Relaxed surfaces of TaGa (Cmcm)

Miller indices refer to the conventional cell with roughly a = 3.5 Å, b = 10.0 Å, c = 3.8 Å. A slab's termination, or an adsorbate's site, needn't be the most stable one. Unless it was free, the lattice is the bulk crystal's, which may come from another functional.

A (111) slab (8 Ga and 8 Ta atoms), relaxed in r2SCAN:
16
Lattice="5.1199 0 0 1.1979 5.1083 0 0 0 23.1728" pbc="T T F"
Ga 0.329 1.332 7.268
Ga 3.086 4.609 7.827
Ta 2.994 2.028 7.93
Ta 5.632 3.787 8.264
Ga 3.04 0.462 10.008
Ta 0.504 1.351 10.039
Ta 3.118 3.081 10.448
Ga 5.715 3.851 10.883
Ga 2.129 5.088 12.29
Ta 3.528 0.75 12.725
Ta 1.022 2.48 13.133
Ga 3.606 3.368 13.165
Ta 1.014 0.044 14.909
Ta 3.652 1.803 15.243
Ga 4.758 4.331 15.346
Ga 1.198 2.499 15.905

A (111) slab with O added as an adsorbate (16 Ga, 1 O and 16 Ta atoms), relaxed in r2SCAN with the first 16 atoms held:
33
Lattice="-3.922 5.1083 0 -6.3178 -5.1083 0 0 0 23.1728" pbc="T T F"
Ga -5.989 -3.776 6.018
Ga -4.791 1.332 6.018
Ga -8.352 -0.5 6.577
Ga -3.232 -0.5 6.577
Ta -7.246 2.028 6.68
Ta -2.126 2.028 6.68
Ta -5.805 -1.322 7.014
Ta -4.607 3.787 7.014
Ta -5.814 -3.758 8.789
Ga -7.2 0.462 8.758
Ga -2.08 0.462 8.758
Ta -4.616 1.351 8.789
Ta -8.319 -2.028 9.198
Ta -3.199 -2.028 9.198
Ga -5.722 -1.257 9.633
Ga -4.524 3.851 9.633
Ga -4.18 -0.008 11.03
Ga -9.312 -0.013 11.069
Ta -6.713 0.718 11.474
Ta -1.578 0.739 11.504
Ta -5.336 -2.628 11.88
Ga -7.855 -1.758 11.885
Ga -2.759 -1.778 11.864
Ta -4.107 2.477 11.899
Ta -4.135 0.134 13.658
Ta -9.219 0.096 13.758
Ga -1.64 -0.838 13.899
Ga -6.687 -0.781 14.007
Ta -6.53 1.78 13.987
Ta -1.498 1.857 14.069
Ga -4.899 -2.372 14.641
Ga -3.963 2.541 14.713
O -6.427 -4.101 15.131

A (111) slab with O added as an adsorbate (16 Ga, 1 O and 16 Ta atoms), relaxed in r2SCAN with the first 16 atoms held:
33
Lattice="-3.922 5.1083 0 -6.3178 -5.1083 0 0 0 23.1728" pbc="T T F"
Ga -5.989 -3.776 6.018
Ga -4.791 1.332 6.018
Ga -8.352 -0.5 6.577
Ga -3.232 -0.5 6.577
Ta -7.246 2.028 6.68
Ta -2.126 2.028 6.68
Ta -5.805 -1.322 7.014
Ta -4.607 3.787 7.014
Ta -5.814 -3.758 8.789
Ga -7.2 0.462 8.758
Ga -2.08 0.462 8.758
Ta -4.616 1.351 8.789
Ta -8.319 -2.028 9.198
Ta -3.199 -2.028 9.198
Ga -5.722 -1.257 9.633
Ga -4.524 3.851 9.633
Ga -4.221 -0.007 11.035
Ga -9.359 0.002 11.124
Ta -6.775 0.763 11.443
Ta -1.64 0.766 11.444
Ta -5.292 -2.584 11.905
Ga -7.838 -1.753 11.869
Ga -2.696 -1.741 11.867
Ta -4.087 2.47 11.905
Ta -4.042 -0.018 13.628
Ta -9.157 -0.223 13.827
Ga -6.515 -0.752 13.889
Ga -1.559 -0.746 14.006
Ta -6.759 1.837 13.967
Ta -1.687 1.936 14.048
Ga -5.293 -2.779 14.693
Ga -4.286 2.287 14.829
O -2.657 3.377 15.174
